Relaxed structures: P6222 CrSi2(10-10) on I-42d CuInS2(110)

3 cells of CrSi2(10-10) on 2 of CuInS2(110), with [1-21-3] along [1-10]; the film is strained by +3.7% and +0.8% in the plane and −0.5% along its normal. The learned potential PET-MAD placed the film on the substrate, for up to three pairs of terminations. DFT then relaxed up to 6 Å on each side of the interface, with the rest of the substrate held and the rest of the film rigid, and the same atoms of each slab alone.

The interface (54 Cr, 24 Cu, 24 In, 48 S and 108 Si atoms), relaxed in r2SCAN+rVV10:
258
Lattice="4.4591 6.3681 0 -9.0945 6.3681 0 0 0 60.48" pbc="T T F"
S 1.046 3.769 7.624
S -1.272 10.137 7.624
S -1.075 0.843 7.747
S -3.393 7.211 7.747
Cu -0.854 2.984 8.424
In -5.427 5.997 8.356
In 1.35 5.997 8.356
Cu -3.172 9.352 8.424
Cu -4.719 3.312 9.605
Cu 2.058 3.312 9.605
S -2.435 3.916 9.693
S -4.753 10.284 9.693
In -9.027 6.399 9.773
In -2.251 6.399 9.773
S -6.765 7.344 9.913
S 0.012 7.344 9.913
S -5.639 4.064 11.598
S 1.138 4.064 11.598
In -1.183 3.179 11.707
Cu -5.688 6.367 11.707
Cu 1.089 6.367 11.707
In -3.501 9.547 11.707
S -3.504 7.072 11.832
S 3.273 7.072 11.832
S -6.908 7.072 13.544
S -0.131 7.072 13.544
Cu 0 0 13.657
In -4.547 3.184 13.657
In 2.229 3.184 13.657
Cu -2.318 6.368 13.657
S -2.231 4.072 13.77
S -4.549 10.441 13.77
S -1.072 0.888 15.488
S -3.39 7.256 15.488
Cu -1.159 3.184 15.6
In -5.706 6.368 15.6
In 1.071 6.368 15.6
Cu -3.477 9.552 15.6
S 1.028 3.888 15.713
S -1.29 10.256 15.713
S -2.36 3.888 17.431
S -4.678 10.256 17.431
In 0 0 17.544
Cu -4.547 3.184 17.544
Cu 2.23 3.184 17.544
In -2.318 6.368 17.544
S -6.778 7.256 17.657
S -0.001 7.257 17.657
S -5.619 4.072 19.375
S 1.157 4.073 19.375
In -1.159 3.184 19.487
Cu -5.706 6.368 19.487
Cu 1.071 6.368 19.487
In -3.477 9.552 19.487
S -3.519 7.072 19.6
S 3.257 7.072 19.6
S -6.908 7.072 21.318
S -0.131 7.072 21.318
Cu 0 0 21.431
In -4.547 3.184 21.431
In 2.23 3.184 21.431
Cu -2.318 6.368 21.431
S -2.231 4.072 21.544
S -4.549 10.441 21.544
S -1.072 0.888 23.262
S -3.39 7.256 23.262
Cu -1.159 3.184 23.375
In -5.706 6.368 23.375
In 1.071 6.368 23.375
Cu -3.477 9.552 23.375
S 1.028 3.888 23.487
S -1.29 10.256 23.487
S -4.885 10.345 25.066
S -2.257 3.804 25.219
In -2.261 6.267 25.237
Cu 0.067 9.375 25.178
S -6.895 7.402 25.345
In -0.068 0.053 25.356
S 0.054 7.116 25.505
Cu 2.056 3.348 25.691
Cu -5.745 6.152 26.832
S -5.593 3.922 26.873
In -3.455 9.573 26.885
S -3.678 7.13 27.061
In -0.93 3.236 27.306
S 3.145 7.143 27.414
Cu 0.957 6.328 27.569
S 1.282 4.097 27.9
S -2.722 4.288 28.672
S -6.788 6.441 28.818
Cu -9.028 6.353 28.945
Cu -2.541 6.561 28.916
S -4.547 10.369 28.97
S -0.383 7.432 29.077
In -0.949 9.957 29.408
In -5.868 8.428 29.997
Cr 1.443 4.785 30.581
Cr -3.132 11.316 30.643
Cr -3.06 4.786 30.729
Si -3.849 6.958 30.961
Si 0.297 6.864 31.107
Si 0.218 0.633 31.192
Si -0.868 4.826 31.688
Si -5.357 5.105 31.743
Si -5.492 11.271 31.724
Si -3.086 2.715 31.825
Si 1.235 2.761 31.759
Si -3.045 9.163 31.769
Cr -1.987 6.978 32.527
Cr 2.454 6.975 32.475
Cr -6.605 7.051 32.503
Si 1.373 4.854 33.016
Si -3.203 11.244 33.034
Si -0.883 2.701 33.07
Si -3.125 4.84 33.084
Si -5.415 9.121 33.073
Si -0.892 9.11 33.061
Si -4.298 6.988 33.591
Si 0.263 0.59 33.673
Si 0.213 6.974 33.663
Cr -3.142 2.721 34.337
Cr 1.373 2.74 34.306
Cr -0.885 4.829 34.3
Cr -5.412 4.857 34.299
Cr -3.19 9.118 34.318
Cr -5.479 11.217 34.304
Si -6.557 6.984 34.903
Si -2.056 6.964 34.904
Si 2.465 6.967 34.918
Si -0.873 2.723 35.575
Si -3.156 4.849 35.584
Si 1.356 4.843 35.567
Si -5.451 9.095 35.57
Si -0.942 9.085 35.568
Si -3.208 11.221 35.575
Cr 0.27 0.592 36.188
Cr -4.305 6.964 36.18
Cr 0.212 6.959 36.187
Si -3.125 2.708 36.796
Si 1.392 2.708 36.796
Si -5.426 4.854 36.795
Si -0.908 4.854 36.795
Si -3.184 9.076 36.796
Si -5.484 11.222 36.795
Si -6.562 6.966 37.44
Si -2.044 6.966 37.44
Si 2.473 6.966 37.44
Cr -0.88 2.726 38.055
Cr -3.151 4.841 38.057
Cr 1.367 4.841 38.057
Cr -5.457 9.094 38.055
Cr -0.939 9.094 38.055
Cr -3.21 11.209 38.057
Si 0.272 0.598 38.673
Si -4.305 6.966 38.673
Si 0.213 6.966 38.673
Si -3.144 2.728 39.325
Si 1.374 2.728 39.325
Si -5.407 4.835 39.327
Si -0.889 4.835 39.327
Si -3.203 9.096 39.325
Si -5.466 11.203 39.327
Cr -6.565 6.966 39.938
Cr -2.047 6.966 39.938
Cr 2.47 6.966 39.938
Si -0.867 2.708 40.554
Si -3.167 4.854 40.553
Si 1.351 4.854 40.553
Si -5.443 9.076 40.554
Si -0.925 9.076 40.554
Si -3.225 11.222 40.553
Si 0.273 0.598 41.198
Si -4.303 6.966 41.198
Si 0.214 6.966 41.198
Cr -3.139 2.726 41.812
Cr 1.379 2.726 41.812
Cr -5.41 4.841 41.815
Cr -0.892 4.841 41.815
Cr -3.198 9.094 41.812
Cr -5.469 11.209 41.815
Si -6.564 6.966 42.431
Si -2.046 6.966 42.431
Si 2.472 6.966 42.431
Si -0.885 2.728 43.083
Si -3.148 4.835 43.085
Si 1.37 4.835 43.085
Si -5.462 9.096 43.083
Si -0.944 9.096 43.083
Si -3.207 11.203 43.085
Cr 0.27 0.598 43.696
Cr -4.306 6.966 43.696
Cr 0.212 6.966 43.696
Si -3.125 2.708 44.312
Si 1.392 2.708 44.312
Si -5.426 4.854 44.311
Si -0.908 4.854 44.311
Si -3.184 9.076 44.312
Si -5.484 11.222 44.311
Si -6.562 6.966 44.956
Si -2.044 6.966 44.956
Si 2.473 6.966 44.956
Cr -0.88 2.726 45.57
Cr -3.151 4.841 45.573
Cr 1.367 4.841 45.573
Cr -5.457 9.094 45.57
Cr -0.939 9.094 45.57
Cr -3.21 11.209 45.573
Si 0.272 0.598 46.189
Si -4.305 6.966 46.189
Si 0.213 6.966 46.189
Si -3.144 2.728 46.841
Si 1.374 2.728 46.841
Si -5.407 4.835 46.843
Si -0.889 4.835 46.843
Si -3.203 9.096 46.841
Si -5.466 11.203 46.843
Cr -6.565 6.966 47.454
Cr -2.047 6.966 47.454
Cr 2.47 6.966 47.454
Si -0.867 2.711 48.083
Si -3.165 4.848 48.081
Si 1.353 4.848 48.081
Si -5.444 9.079 48.083
Si -0.926 9.08 48.083
Si -3.223 11.216 48.081
Si 0.274 0.598 48.725
Si -4.303 6.966 48.725
Si 0.215 6.966 48.725
Cr -3.139 2.726 49.315
Cr 1.379 2.726 49.315
Cr -5.412 4.837 49.304
Cr -0.894 4.837 49.304
Cr -3.198 9.094 49.315
Cr -5.471 11.205 49.304
Si -6.567 6.958 49.99
Si -2.05 6.958 49.99
Si 2.468 6.958 49.99
Si -0.893 2.736 50.611
Si -3.133 4.817 50.612
Si 1.385 4.817 50.612
Si -5.469 9.104 50.611
Si -0.951 9.104 50.611
Si -3.192 11.185 50.612
Cr 0.303 0.565 51.159
Cr -4.274 6.933 51.159
Cr 0.244 6.933 51.159
Si -5.309 4.855 51.922
Si -0.791 4.855 51.922
Si -5.367 11.223 51.922
Si -3.159 2.676 51.966
Si 1.359 2.676 51.966
Si -3.218 9.044 51.966
Si -6.495 6.985 52.499
Si -1.977 6.985 52.499
Si 2.541 6.985 52.499
Cr -0.863 2.68 52.897
Cr -5.439 9.048 52.897
Cr -0.921 9.048 52.897

The strained slab of P6222 CrSi2(10-10) alone (54 Cr and 108 Si atoms), relaxed in r2SCAN+rVV10:
162
Lattice="4.4591 6.3681 0 -9.0945 6.3681 0 0 0 35.84" pbc="T T F"
Cr -3.113 4.946 6.863
Cr 1.405 4.946 6.863
Cr -3.172 11.314 6.863
Si 0.378 0.584 7.251
Si -4.199 6.952 7.251
Si 0.319 6.952 7.251
Si -5.417 4.91 7.78
Si -0.899 4.91 7.78
Si -5.476 11.278 7.78
Si -3.078 2.788 7.867
Si 1.439 2.788 7.868
Si -3.137 9.156 7.867
Cr -6.536 7.022 8.574
Cr -2.018 7.022 8.573
Cr 2.499 7.022 8.574
Si -0.848 2.758 9.145
Si -5.425 9.126 9.144
Si -0.907 9.126 9.144
Si -3.172 4.89 9.168
Si 1.346 4.89 9.168
Si -3.23 11.258 9.168
Si 0.264 0.642 9.748
Si -4.313 7.01 9.748
Si 0.205 7.01 9.748
Cr -3.145 2.758 10.419
Cr 1.373 2.758 10.419
Cr -5.418 4.877 10.397
Cr -0.9 4.877 10.397
Cr -3.203 9.126 10.419
Cr -5.476 11.245 10.397
Si -6.571 6.997 11.006
Si -2.053 6.997 11.006
Si 2.465 6.997 11.006
Si -0.883 2.749 11.662
Si -3.161 4.873 11.677
Si 1.357 4.873 11.677
Si -5.46 9.117 11.662
Si -0.942 9.117 11.662
Si -3.22 11.241 11.677
Cr 0.267 0.62 12.289
Cr -4.31 6.988 12.289
Cr 0.208 6.988 12.289
Si -3.13 2.734 12.896
Si 1.388 2.734 12.896
Si -5.43 4.88 12.896
Si -0.912 4.88 12.896
Si -3.189 9.102 12.896
Si -5.489 11.248 12.896
Si -6.567 6.993 13.54
Si -2.049 6.993 13.54
Si 2.469 6.993 13.54
Cr -0.885 2.752 14.155
Cr -3.156 4.867 14.157
Cr 1.362 4.867 14.157
Cr -5.462 9.12 14.155
Cr -0.944 9.12 14.155
Cr -3.214 11.235 14.157
Si 0.268 0.625 14.773
Si -4.309 6.993 14.773
Si 0.209 6.993 14.773
Si -3.148 2.754 15.425
Si 1.369 2.754 15.425
Si -5.412 4.861 15.427
Si -0.894 4.861 15.427
Si -3.207 9.122 15.425
Si -5.471 11.229 15.427
Cr -6.57 6.992 16.038
Cr -2.052 6.992 16.038
Cr 2.466 6.992 16.038
Si -0.871 2.734 16.654
Si -3.171 4.88 16.654
Si 1.347 4.88 16.654
Si -5.448 9.102 16.654
Si -0.93 9.102 16.654
Si -3.23 11.248 16.654
Si 0.269 0.625 17.298
Si -4.308 6.993 17.298
Si 0.21 6.993 17.298
Cr -3.144 2.752 17.912
Cr 1.374 2.752 17.912
Cr -5.415 4.867 17.915
Cr -0.897 4.867 17.915
Cr -3.203 9.12 17.912
Cr -5.473 11.235 17.915
Si -6.568 6.993 18.531
Si -2.05 6.993 18.531
Si 2.468 6.993 18.531
Si -0.89 2.754 19.183
Si -3.153 4.861 19.185
Si 1.365 4.861 19.185
Si -5.466 9.122 19.183
Si -0.948 9.122 19.183
Si -3.212 11.229 19.185
Cr 0.266 0.624 19.796
Cr -4.311 6.992 19.796
Cr 0.207 6.992 19.796
Si -3.13 2.734 20.412
Si 1.388 2.734 20.412
Si -5.43 4.88 20.411
Si -0.912 4.88 20.411
Si -3.189 9.102 20.412
Si -5.489 11.248 20.411
Si -6.567 6.993 21.056
Si -2.049 6.993 21.056
Si 2.469 6.993 21.056
Cr -0.885 2.752 21.67
Cr -3.156 4.867 21.673
Cr 1.362 4.867 21.673
Cr -5.462 9.12 21.67
Cr -0.944 9.12 21.67
Cr -3.214 11.235 21.673
Si 0.268 0.625 22.289
Si -4.309 6.993 22.289
Si 0.209 6.993 22.289
Si -3.148 2.754 22.941
Si 1.369 2.754 22.941
Si -5.412 4.861 22.943
Si -0.894 4.861 22.943
Si -3.207 9.122 22.941
Si -5.471 11.229 22.943
Cr -6.57 6.992 23.554
Cr -2.052 6.992 23.554
Cr 2.466 6.992 23.554
Si -0.872 2.738 24.183
Si -3.169 4.874 24.181
Si 1.349 4.874 24.181
Si -5.449 9.106 24.183
Si -0.931 9.106 24.183
Si -3.228 11.242 24.181
Si 0.269 0.624 24.825
Si -4.308 6.992 24.825
Si 0.21 6.992 24.825
Cr -3.144 2.752 25.415
Cr 1.374 2.752 25.415
Cr -5.417 4.863 25.404
Cr -0.899 4.863 25.404
Cr -3.202 9.12 25.415
Cr -5.476 11.231 25.404
Si -6.572 6.984 26.09
Si -2.054 6.984 26.09
Si 2.464 6.984 26.09
Si -0.897 2.762 26.711
Si -3.138 4.843 26.712
Si 1.38 4.843 26.712
Si -5.474 9.13 26.711
Si -0.956 9.13 26.711
Si -3.197 11.211 26.712
Cr 0.298 0.591 27.259
Cr -4.279 6.959 27.259
Cr 0.239 6.959 27.259
Si -5.313 4.881 28.022
Si -0.795 4.881 28.022
Si -5.372 11.249 28.022
Si -3.164 2.702 28.066
Si 1.354 2.702 28.066
Si -3.223 9.07 28.066
Si -6.499 7.011 28.599
Si -1.981 7.011 28.599
Si 2.537 7.011 28.599
Cr -0.867 2.706 28.997
Cr -5.444 9.074 28.997
Cr -0.926 9.074 28.997
